Relaxed structures: Fm-3m SrF2(110) on Pmc21 AlInN2(100) [wurtzite (11-20)]

4 cells of SrF2(110) on 3 of AlInN2(100), with [001] along [010]; the film is strained by −0.2% and −1.4% in the plane and +0.8% along its normal. The learned potential PET-MAD placed the film on the substrate, for up to three pairs of terminations. DFT then relaxed up to 6 Å on each side of the interface, with the rest of the substrate held and the rest of the film rigid, and the same atoms of each slab alone.

The strained slab of Fm-3m SrF2(110) alone (72 F and 36 Sr atoms), relaxed in r2SCAN+rVV10:
108
Lattice="0 5.7621 0 -16.1045 0 0 0 0 30.24" pbc="T T F"
F -14.911 1.516 6.908
F -10.885 1.516 6.908
F -6.859 1.516 6.908
F -2.833 1.516 6.908
F -14.911 4.248 6.914
F -10.885 4.248 6.914
F -6.859 4.248 6.914
F -2.833 4.248 6.914
Sr -12.899 2.883 7.049
Sr -8.873 2.883 7.049
Sr -4.846 2.883 7.049
Sr -0.82 2.883 7.049
Sr -14.914 0.003 8.887
Sr -10.887 0.003 8.887
Sr -6.861 0.003 8.887
Sr -2.835 0.003 8.887
F -12.899 1.451 8.975
F -8.873 1.451 8.975
F -4.847 1.451 8.975
F -0.821 1.451 8.975
F -12.899 4.316 8.975
F -8.873 4.316 8.975
F -4.847 4.316 8.975
F -0.82 4.316 8.975
F -14.912 1.428 10.995
F -10.886 1.428 10.995
F -6.86 1.428 10.995
F -2.834 1.428 10.995
Sr -12.9 2.883 11.027
Sr -8.874 2.883 11.027
Sr -4.848 2.883 11.027
Sr -0.821 2.883 11.027
F -14.912 4.337 10.996
F -10.886 4.337 10.996
F -6.86 4.337 10.996
F -2.834 4.337 10.996
Sr -14.912 0.002 13.063
Sr -10.886 0.002 13.063
Sr -6.86 0.002 13.063
Sr -2.834 0.002 13.063
F -12.899 1.456 13.063
F -8.873 1.456 13.063
F -4.847 1.456 13.063
F -0.821 1.456 13.063
F -12.899 4.31 13.063
F -8.873 4.31 13.063
F -4.847 4.31 13.063
F -0.821 4.31 13.063
F -14.912 1.429 15.12
F -10.886 1.429 15.12
F -6.86 1.429 15.12
F -2.834 1.429 15.12
Sr -12.899 2.883 15.12
Sr -8.873 2.883 15.12
Sr -4.847 2.883 15.12
Sr -0.821 2.883 15.12
F -14.912 4.337 15.12
F -10.886 4.337 15.12
F -6.86 4.337 15.12
F -2.834 4.337 15.12
Sr -14.912 0.002 17.177
Sr -10.886 0.002 17.177
Sr -6.86 0.002 17.177
Sr -2.834 0.002 17.177
F -12.899 1.456 17.177
F -8.873 1.456 17.177
F -4.847 1.456 17.177
F -0.821 1.456 17.177
F -12.899 4.31 17.177
F -8.873 4.31 17.177
F -4.847 4.31 17.177
F -0.821 4.31 17.177
F -14.912 1.426 19.247
F -10.886 1.426 19.247
F -6.86 1.426 19.247
F -2.833 1.426 19.247
Sr -12.9 2.883 19.213
Sr -8.874 2.883 19.213
Sr -4.848 2.883 19.213
Sr -0.822 2.883 19.213
F -14.912 4.338 19.245
F -10.886 4.338 19.245
F -6.86 4.338 19.245
F -2.834 4.338 19.245
F -12.898 1.451 21.265
F -8.872 1.451 21.265
F -4.846 1.451 21.265
F -0.82 1.451 21.265
F -12.898 4.315 21.263
F -8.872 4.315 21.263
F -4.846 4.315 21.263
F -0.82 4.315 21.263
Sr -14.913 0.002 21.351
Sr -10.887 0.002 21.351
Sr -6.861 0.002 21.351
Sr -2.835 0.002 21.351
Sr -12.899 2.882 23.193
Sr -8.873 2.882 23.193
Sr -4.847 2.882 23.193
Sr -0.821 2.882 23.193
F -14.911 1.516 23.333
F -10.885 1.516 23.333
F -6.859 1.516 23.333
F -2.833 1.516 23.333
F -14.911 4.249 23.325
F -10.885 4.249 23.325
F -6.859 4.249 23.325
F -2.833 4.249 23.325

The interface (36 Al, 72 F, 36 In, 72 N and 36 Sr atoms), relaxed in r2SCAN+rVV10:
252
Lattice="0 5.7621 0 -16.1045 0 0 0 0 50.4" pbc="T T F"
N -14.281 2.096 6.808
N -8.913 2.096 6.808
N -3.545 2.096 6.808
N -11.597 3.668 6.806
N -6.228 3.668 6.806
N -0.86 3.668 6.806
Al -16.03 2.176 7.121
Al -10.662 2.176 7.121
Al -5.294 2.176 7.121
Al -13.345 3.588 7.122
Al -7.977 3.588 7.122
Al -2.609 3.588 7.122
In -13.446 0.976 8.392
In -8.078 0.976 8.392
In -2.71 0.976 8.392
In -10.763 4.79 8.393
In -5.394 4.79 8.393
In -0.026 4.79 8.393
N -11.272 1.093 8.514
N -5.904 1.093 8.514
N -0.536 1.093 8.514
N -13.955 4.671 8.515
N -8.587 4.671 8.515
N -3.219 4.671 8.515
N -14.203 2.084 10.103
N -8.835 2.084 10.103
N -3.467 2.084 10.103
N -11.517 3.679 10.102
N -6.149 3.679 10.102
N -0.781 3.679 10.102
Al -16.089 1.969 10.151
Al -10.721 1.969 10.151
Al -5.353 1.969 10.151
Al -13.404 3.794 10.15
Al -8.036 3.794 10.15
Al -2.668 3.794 10.15
In -13.416 1.014 11.763
In -8.048 1.014 11.763
In -2.68 1.014 11.763
N -11.235 1.093 11.763
N -5.867 1.093 11.763
N -0.499 1.093 11.763
In -16.101 4.748 11.763
N -13.919 4.669 11.763
In -10.732 4.748 11.763
N -8.551 4.669 11.763
In -5.364 4.748 11.763
N -3.183 4.669 11.763
Al -16.093 1.957 13.407
Al -10.725 1.957 13.407
Al -5.357 1.957 13.407
N -14.217 2.109 13.407
N -8.849 2.109 13.407
N -3.481 2.109 13.407
N -11.533 3.653 13.407
N -6.164 3.653 13.407
N -0.796 3.653 13.407
Al -13.409 3.805 13.407
Al -8.041 3.805 13.407
Al -2.673 3.805 13.407
In -13.416 1.014 15.051
In -8.048 1.014 15.051
In -2.68 1.014 15.051
N -11.235 1.093 15.051
N -5.867 1.093 15.051
N -0.499 1.093 15.051
In -16.101 4.748 15.051
N -13.919 4.669 15.051
In -10.732 4.748 15.051
N -8.551 4.669 15.051
In -5.364 4.748 15.051
N -3.183 4.669 15.051
Al -16.093 1.957 16.695
Al -10.725 1.957 16.695
Al -5.357 1.957 16.695
N -14.217 2.109 16.695
N -8.849 2.109 16.695
N -3.481 2.109 16.695
N -11.533 3.653 16.695
N -6.164 3.653 16.695
N -0.796 3.653 16.695
Al -13.409 3.805 16.695
Al -8.041 3.805 16.695
Al -2.673 3.805 16.695
In -13.416 1.014 18.34
In -8.048 1.014 18.34
In -2.68 1.014 18.34
N -11.235 1.093 18.34
N -5.867 1.093 18.34
N -0.499 1.093 18.34
In -16.101 4.748 18.34
N -13.919 4.669 18.34
In -10.732 4.748 18.34
N -8.551 4.669 18.34
In -5.364 4.748 18.34
N -3.183 4.669 18.34
Al -16.093 1.957 19.983
Al -10.725 1.957 19.983
Al -5.357 1.957 19.983
N -14.217 2.109 19.983
N -8.849 2.109 19.983
N -3.481 2.109 19.983
N -11.533 3.653 19.983
N -6.164 3.653 19.983
N -0.796 3.653 19.983
Al -13.409 3.805 19.983
Al -8.041 3.805 19.983
Al -2.673 3.805 19.983
In -13.431 1.016 21.64
In -8.068 1.016 21.65
In -2.679 0.976 21.597
N -11.241 1.13 21.626
N -5.886 1.09 21.6
N -0.504 1.103 21.619
N -3.188 4.632 21.626
N -13.938 4.672 21.6
N -8.556 4.659 21.619
In -5.379 4.745 21.641
In -0.016 4.746 21.65
In -10.731 4.785 21.597
Al -5.354 1.954 23.24
Al -13.406 3.808 23.24
Al -10.747 2.029 23.293
N -3.472 2.032 23.27
Al -0.037 1.966 23.3
N -14.254 2.114 23.306
N -6.202 3.647 23.307
N -11.524 3.73 23.27
Al -2.695 3.733 23.293
Al -8.089 3.795 23.301
N -8.845 2.068 23.381
N -0.793 3.693 23.38
In -2.707 0.714 24.767
N -5.8 1.105 24.827
N -13.854 4.656 24.827
In -10.759 5.048 24.767
In -7.875 0.836 24.876
In -13.412 0.938 24.865
N -0.641 1.096 24.857
N -11.347 1.277 24.875
N -3.294 4.485 24.875
N -8.694 4.665 24.857
In -5.358 4.822 24.866
In -15.929 4.924 24.877
F -14.528 1.387 26.782
F -6.474 4.371 26.782
F -3.079 1.048 26.938
F -11.132 4.71 26.937
F -7.517 1.433 27.074
Sr -5.085 2.465 27.119
Sr -1.114 2.6 27.096
Sr -9.168 3.155 27.094
Sr -13.135 3.29 27.117
F -15.569 4.324 27.073
F -11.163 2.156 27.775
F -3.111 3.602 27.77
F -1.081 1.338 29.1
F -9.132 4.413 29.099
Sr -15.173 0.01 29.186
Sr -11.151 0.225 29.166
F -5.09 1.28 29.167
F -13.308 1.575 29.223
F -5.256 4.177 29.222
F -13.142 4.472 29.167
Sr -3.099 5.528 29.166
Sr -7.121 5.742 29.186
F -9.037 1.51 29.254
F -0.985 4.24 29.253
F -15.199 1.423 31.238
F -7.107 1.409 31.229
F -3.086 1.351 31.186
Sr -5.109 2.832 31.232
Sr -1.09 2.843 31.23
Sr -13.161 2.92 31.232
Sr -9.142 2.909 31.23
F -15.159 4.342 31.228
F -7.147 4.329 31.238
F -11.138 4.401 31.186
F -11.16 1.487 31.263
F -3.108 4.264 31.262
F -13.164 1.449 33.282
F -9.138 1.449 33.282
F -5.112 1.449 33.282
F -1.085 1.449 33.282
F -13.164 4.302 33.282
F -9.138 4.302 33.282
F -5.112 4.302 33.282
F -1.086 4.302 33.282
Sr -15.177 5.757 33.282
Sr -11.151 5.757 33.282
Sr -7.125 5.757 33.282
Sr -3.099 5.757 33.282
F -15.177 1.421 35.339
F -11.151 1.421 35.339
F -7.125 1.421 35.339
F -3.099 1.421 35.339
Sr -13.164 2.876 35.339
Sr -9.138 2.876 35.339
Sr -5.112 2.876 35.339
Sr -1.086 2.876 35.339
F -15.177 4.33 35.339
F -11.151 4.33 35.339
F -7.125 4.33 35.339
F -3.099 4.33 35.339
F -13.164 1.449 37.396
F -9.138 1.449 37.396
F -5.112 1.449 37.396
F -1.085 1.449 37.396
F -13.164 4.302 37.396
F -9.138 4.302 37.396
F -5.112 4.302 37.396
F -1.086 4.302 37.396
Sr -15.177 5.757 37.396
Sr -11.151 5.757 37.396
Sr -7.125 5.757 37.396
Sr -3.099 5.757 37.396
Sr -13.165 2.876 39.432
Sr -9.138 2.876 39.432
Sr -5.112 2.876 39.432
Sr -1.086 2.876 39.432
F -15.177 1.419 39.466
F -11.15 1.419 39.466
F -7.124 1.419 39.466
F -3.098 1.419 39.466
F -15.177 4.33 39.465
F -11.15 4.33 39.465
F -7.124 4.33 39.465
F -3.098 4.33 39.465
F -13.163 1.443 41.484
F -9.137 1.443 41.484
F -5.111 1.443 41.484
F -1.085 1.443 41.484
F -13.163 4.307 41.483
F -9.137 4.307 41.483
F -5.111 4.307 41.483
F -1.085 4.307 41.483
Sr -15.178 5.757 41.57
Sr -11.152 5.757 41.57
Sr -7.125 5.757 41.57
Sr -3.099 5.757 41.57
Sr -13.164 2.875 43.412
Sr -9.138 2.875 43.412
Sr -5.111 2.875 43.412
Sr -1.085 2.875 43.412
F -15.176 4.241 43.544
F -11.15 4.241 43.544
F -7.124 4.241 43.544
F -3.098 4.241 43.544
F -15.176 1.508 43.552
F -11.15 1.508 43.552
F -7.124 1.508 43.552
F -3.097 1.508 43.552
